Relaxed point defects in Lu2Mo3O12 (Pbcn)

Each is one defect in a periodic cell, named by the atoms that it adds and removes. Nearby atoms may have rearranged, and its site needn't be the most stable one. Unless it was free, the lattice is the bulk crystal's, which may come from another functional.

Nb in place of one Lu atom (Lu7Mo12NbO48, charge +2), loosely relaxed in r2SCAN:
68
Lattice="0 9.877 0 0 0 9.9825 13.7534 0 0" pbc="T T T"
O 10.537 3.147 0.172
O 10.167 8.121 0.233
Nb 1.603 2.468 0.306
Lu 5.276 7.399 0.348
O 13.429 3.072 0.603
O 7.309 8.133 0.675
O 11.913 5.55 0.847
O 8.799 0.697 0.906
Mo 11.85 3.82 1.105
Mo 8.846 8.837 1.175
O 7.726 3.676 1.346
O 13.019 8.619 1.333
O 1.201 0.913 1.532
O 5.686 5.7 1.657
O 2.147 3.489 1.94
O 4.559 8.498 2.127
Mo 6.865 4.687 2.499
Mo 0.088 9.671 2.456
O 11.596 3.501 2.805
O 9.11 8.523 2.88
O 12.667 0.766 3.304
O 8.025 5.716 3.32
O 0.984 8.712 3.612
O 6.019 3.666 3.661
Mo 1.956 3.863 3.731
Mo 4.873 8.806 3.837
O 1.883 5.589 4.021
O 4.871 0.664 4.146
O 0.467 3.138 4.259
O 6.433 8.135 4.266
Lu 12.11 2.454 4.696
O 3.253 3.175 4.663
Lu 8.472 7.396 4.679
O 3.632 8.036 4.834
O 10.155 1.749 5.222
O 10.485 6.684 5.174
Lu 5.278 2.476 5.311
Lu 1.635 7.4 5.301
O 13.302 6.798 5.604
O 7.3 1.739 5.69
O 11.913 4.278 5.854
O 8.799 9.179 5.924
Mo 11.803 6.024 6.117
Mo 8.84 1.037 6.175
O 7.681 6.168 6.307
O 13.01 1.262 6.352
O 5.633 4.16 6.682
O 1.23 9.116 6.723
O 2.175 6.195 7.116
O 4.546 1.423 7.2
Mo 0.091 0.288 7.537
Mo 6.822 5.19 7.486
O 11.561 6.358 7.835
O 9.095 1.364 7.886
O 7.975 4.163 8.339
O 12.689 9.166 8.377
O 5.99 6.244 8.625
O 0.939 1.373 8.744
Mo 1.953 5.906 8.828
Mo 4.794 1.111 8.895
O 1.859 4.101 9.192
O 4.816 9.268 9.161
O 0.464 6.663 9.309
O 6.328 1.783 9.368
Lu 8.47 2.487 9.67
O 3.248 6.628 9.737
Lu 12.11 7.416 9.662
O 3.417 1.862 9.889

Nb in place of one Lu atom (Lu7Mo12NbO48, atomic moments summing to 1.8 μB), loosely relaxed in r2SCAN:
68
Lattice="0 9.877 0 0 0 9.9825 13.7534 0 0" pbc="T T T"
O 10.505 3.12 0.17
O 10.15 8.096 0.192
Nb 1.573 2.457 0.305
Lu 5.229 7.421 0.332
O 13.365 3.091 0.646
O 7.314 8.093 0.698
O 8.787 0.669 0.874
O 11.882 5.556 0.857
Mo 11.812 3.813 1.132
Mo 8.854 8.809 1.154
O 7.724 3.688 1.345
O 12.963 8.576 1.358
O 1.138 0.846 1.569
O 5.691 5.715 1.671
O 2.141 3.509 1.996
O 4.563 8.489 2.149
Mo 6.866 4.698 2.502
Mo 0.056 9.637 2.479
O 11.543 3.507 2.849
O 9.153 8.512 2.864
O 8.036 5.724 3.325
O 12.639 0.742 3.359
O 0.981 8.673 3.636
O 6.036 3.679 3.672
Mo 1.952 3.896 3.737
Mo 4.888 8.813 3.852
O 1.927 5.643 3.992
O 4.91 0.676 4.13
O 0.45 3.189 4.292
O 6.453 8.137 4.273
Lu 12.149 2.442 4.685
O 3.272 3.208 4.681
Lu 8.501 7.41 4.659
O 3.662 8.066 4.873
O 10.139 1.778 5.202
O 10.494 6.687 5.161
Lu 5.229 2.488 5.331
Lu 1.637 7.398 5.311
O 13.311 6.736 5.641
O 7.296 1.762 5.668
O 11.867 4.259 5.889
O 8.798 9.198 5.893
Mo 11.79 6.003 6.135
Mo 8.835 1.062 6.152
O 7.718 6.208 6.315
O 12.969 1.265 6.352
O 5.684 4.192 6.665
O 1.222 9.113 6.688
O 2.21 6.184 7.074
O 4.558 1.428 7.155
Mo 0.06 0.263 7.531
Mo 6.865 5.211 7.487
O 11.509 6.346 7.839
O 9.09 1.378 7.865
O 8.024 4.18 8.322
O 12.65 9.129 8.374
O 6.038 6.249 8.642
O 0.896 1.323 8.709
Mo 1.97 5.905 8.804
Mo 4.819 1.121 8.874
O 1.879 4.154 9.156
O 4.876 9.255 9.159
O 0.453 6.656 9.288
O 6.354 1.832 9.367
Lu 8.467 2.483 9.667
Lu 12.158 7.389 9.676
O 3.476 1.828 9.819
O 3.272 6.631 9.751

Nb in place of one Lu atom (Lu7Mo12NbO48, charge -2, atomic moments summing to 3.6 μB), loosely relaxed in r2SCAN:
68
Lattice="0 9.877 0 0 0 9.9825 13.7534 0 0" pbc="T T T"
O 10.503 3.103 0.157
O 10.132 8.083 0.167
Nb 1.567 2.441 0.303
Lu 5.221 7.413 0.332
O 13.364 3.109 0.658
O 7.299 8.088 0.708
O 8.771 0.677 0.868
O 11.871 5.57 0.852
Mo 11.805 3.82 1.132
Mo 8.849 8.81 1.148
O 7.744 3.697 1.338
O 12.931 8.563 1.37
O 1.115 0.83 1.561
O 5.685 5.716 1.681
O 2.137 3.495 2.031
O 4.553 8.466 2.162
Mo 6.874 4.698 2.504
Mo 0.05 9.623 2.49
O 11.527 3.503 2.855
O 9.161 8.517 2.865
O 8.05 5.734 3.325
O 12.633 0.739 3.375
O 0.998 8.656 3.639
O 6.047 3.663 3.672
Mo 1.959 3.915 3.752
Mo 4.891 8.814 3.861
O 1.941 5.678 3.967
O 4.915 0.683 4.123
O 0.433 3.226 4.314
O 6.472 8.153 4.269
Lu 12.163 2.447 4.679
O 3.281 3.211 4.704
Lu 8.512 7.414 4.652
O 3.676 8.066 4.904
O 10.501 6.69 5.146
O 10.14 1.791 5.187
Lu 5.224 2.492 5.337
Lu 1.645 7.394 5.32
O 7.297 1.758 5.665
O 13.321 6.712 5.652
O 11.832 4.248 5.903
O 8.823 9.199 5.883
Mo 8.844 1.067 6.145
Mo 11.785 5.997 6.139
O 7.731 6.243 6.318
O 12.943 1.287 6.354
O 5.692 4.205 6.644
O 1.224 9.093 6.678
O 4.573 1.433 7.142
O 2.22 6.166 7.06
Mo 0.053 0.259 7.516
Mo 6.875 5.221 7.482
O 11.486 6.352 7.84
O 9.105 1.382 7.859
O 8.045 4.174 8.299
O 12.642 9.116 8.381
O 6.045 6.255 8.648
O 0.883 1.307 8.692
Mo 1.962 5.903 8.802
Mo 4.827 1.113 8.874
O 1.868 4.159 9.164
O 4.895 9.235 9.17
O 0.433 6.651 9.276
O 6.37 1.848 9.366
Lu 8.464 2.488 9.66
Lu 12.155 7.403 9.675
O 3.474 1.804 9.819
O 3.273 6.626 9.755

Nb in place of one Lu atom (Lu7Mo12NbO48, charge -4), relaxed in r2SCAN:
68
Lattice="0 9.877 0 0 0 9.9825 13.7534 0 0" pbc="T T T"
O 10.129 8.087 0.116
O 10.488 3.056 0.159
Nb 1.561 2.421 0.299
Lu 5.197 7.412 0.33
O 13.375 3.1 0.651
O 7.307 8.059 0.714
O 8.766 0.655 0.85
O 11.859 5.557 0.825
Mo 11.802 3.796 1.129
Mo 8.861 8.788 1.129
O 7.751 3.718 1.319
O 12.901 8.554 1.375
O 1.091 0.838 1.548
O 5.694 5.733 1.716
O 2.109 3.446 2.026
O 4.564 8.48 2.16
Mo 6.897 4.706 2.511
Mo 0.054 9.612 2.502
O 11.526 3.489 2.868
O 9.187 8.505 2.851
O 8.091 5.732 3.328
O 12.648 0.746 3.409
O 1.037 8.64 3.644
O 6.094 3.659 3.682
Mo 1.97 3.933 3.739
O 1.981 5.713 3.913
Mo 4.914 8.811 3.864
O 4.964 0.683 4.131
O 0.434 3.264 4.332
O 6.497 8.126 4.259
Lu 8.54 7.422 4.644
Lu 12.2 2.446 4.682
O 3.318 3.216 4.681
O 3.708 8.071 4.923
O 10.521 6.701 5.121
O 10.142 1.825 5.168
Lu 5.218 2.499 5.35
Lu 1.663 7.389 5.319
O 7.307 1.787 5.665
O 13.342 6.693 5.661
O 11.819 4.248 5.919
O 8.827 9.211 5.856
Mo 8.857 1.086 6.132
Mo 11.792 5.998 6.143
O 7.769 6.264 6.323
O 12.929 1.302 6.368
O 5.712 4.246 6.619
O 1.25 9.094 6.667
O 2.234 6.143 7.026
O 4.59 1.489 7.144
Mo 0.05 0.243 7.517
Mo 6.903 5.233 7.478
O 11.462 6.363 7.835
O 9.11 1.39 7.854
O 8.066 4.17 8.286
O 12.625 9.091 8.378
O 0.865 1.284 8.717
O 6.076 6.251 8.662
Mo 1.976 5.87 8.784
Mo 4.824 1.108 8.886
O 1.858 4.126 9.185
O 0.426 6.626 9.248
O 4.89 9.21 9.181
O 6.378 1.853 9.406
Lu 8.46 2.477 9.654
Lu 12.199 7.387 9.688
O 3.434 1.785 9.801
O 3.316 6.561 9.761

Nb in place of one Lu atom (Lu7Mo12NbO48, charge -1, atomic moments summing to 2.7 μB), loosely relaxed in r2SCAN:
68
Lattice="0 9.877 0 0 0 9.9825 13.7534 0 0" pbc="T T T"
O 10.493 3.107 0.167
O 10.138 8.09 0.179
Nb 1.566 2.447 0.3
Lu 5.209 7.421 0.328
O 13.362 3.106 0.653
O 7.312 8.079 0.706
O 11.87 5.566 0.848
O 8.777 0.66 0.866
Mo 11.806 3.818 1.131
Mo 8.853 8.801 1.149
O 7.729 3.695 1.346
O 12.944 8.572 1.365
O 1.126 0.84 1.565
O 5.691 5.715 1.68
O 2.133 3.505 2.024
O 4.563 8.48 2.159
Mo 6.87 4.701 2.507
Mo 0.058 9.632 2.488
O 11.53 3.506 2.852
O 9.163 8.51 2.862
O 8.041 5.731 3.328
O 12.633 0.745 3.363
O 1 8.666 3.641
O 6.05 3.679 3.678
Mo 1.955 3.913 3.746
Mo 4.891 8.811 3.86
O 1.927 5.671 3.973
O 4.916 0.675 4.128
O 0.439 3.211 4.306
O 6.462 8.141 4.279
Lu 12.167 2.441 4.675
O 3.285 3.212 4.689
Lu 8.514 7.417 4.656
O 3.677 8.066 4.89
O 10.131 1.788 5.19
O 10.492 6.686 5.158
Lu 5.211 2.489 5.339
Lu 1.636 7.397 5.32
O 13.308 6.723 5.646
O 7.297 1.766 5.654
O 11.847 4.254 5.9
O 8.804 9.203 5.887
Mo 8.836 1.07 6.143
Mo 11.785 5.997 6.141
O 7.726 6.224 6.317
O 12.943 1.278 6.352
O 5.7 4.203 6.657
O 1.228 9.094 6.686
O 4.568 1.444 7.15
O 2.215 6.165 7.055
Mo 0.054 0.259 7.518
Mo 6.877 5.218 7.486
O 11.494 6.343 7.841
O 9.089 1.388 7.855
O 8.042 4.187 8.314
O 12.642 9.113 8.374
O 6.055 6.251 8.647
O 0.881 1.304 8.697
Mo 1.967 5.896 8.796
Mo 4.823 1.119 8.878
O 1.871 4.153 9.16
O 4.89 9.244 9.169
O 0.443 6.646 9.28
O 6.363 1.854 9.375
Lu 8.467 2.483 9.665
O 3.29 6.612 9.745
Lu 12.179 7.399 9.678
O 3.473 1.812 9.811

Nb in place of one Lu atom (Lu7Mo12NbO48, charge +1, atomic moments summing to 0.9 μB), relaxed in r2SCAN:
68
Lattice="0 9.877 0 0 0 9.9825 13.7534 0 0" pbc="T T T"
O 10.522 3.135 0.179
O 10.163 8.107 0.215
Nb 1.593 2.464 0.301
Lu 5.245 7.408 0.339
O 13.396 3.081 0.628
O 7.312 8.114 0.679
O 8.797 0.682 0.893
O 11.902 5.555 0.86
Mo 11.835 3.818 1.121
Mo 8.851 8.82 1.163
O 7.723 3.678 1.348
O 12.997 8.594 1.35
O 1.166 0.876 1.556
O 5.689 5.707 1.663
O 2.132 3.521 1.959
O 4.567 8.497 2.136
Mo 6.864 4.692 2.501
Mo 0.07 9.659 2.47
O 11.572 3.511 2.831
O 9.126 8.511 2.872
O 12.651 0.76 3.332
O 8.029 5.719 3.324
O 0.983 8.694 3.628
O 6.027 3.673 3.668
Mo 1.95 3.878 3.727
Mo 4.879 8.81 3.844
O 1.888 5.611 4.011
O 4.88 0.67 4.141
O 0.46 3.156 4.273
O 6.442 8.142 4.275
Lu 12.131 2.449 4.692
O 3.263 3.192 4.655
Lu 8.48 7.402 4.672
O 3.647 8.04 4.846
O 10.148 1.763 5.213
O 10.48 6.679 5.179
Lu 5.25 2.48 5.321
Lu 1.632 7.402 5.3
O 13.3 6.778 5.615
O 7.298 1.75 5.673
O 11.899 4.269 5.873
O 8.798 9.188 5.912
Mo 11.798 6.014 6.128
Mo 8.837 1.05 6.163
O 7.694 6.181 6.311
O 12.99 1.261 6.356
O 5.654 4.168 6.68
O 1.227 9.109 6.711
O 2.194 6.195 7.093
O 4.56 1.412 7.169
Mo 0.081 0.275 7.534
Mo 6.84 5.196 7.489
O 11.549 6.351 7.841
O 9.09 1.375 7.874
O 7.997 4.169 8.336
O 12.672 9.152 8.376
O 6.013 6.245 8.634
O 0.93 1.342 8.721
Mo 1.963 5.914 8.815
Mo 4.808 1.109 8.878
O 4.836 9.255 9.148
O 1.884 4.147 9.175
O 0.462 6.666 9.309
O 6.341 1.798 9.364
Lu 8.469 2.483 9.673
O 3.259 6.646 9.743
Lu 12.146 7.405 9.674
O 3.447 1.837 9.835
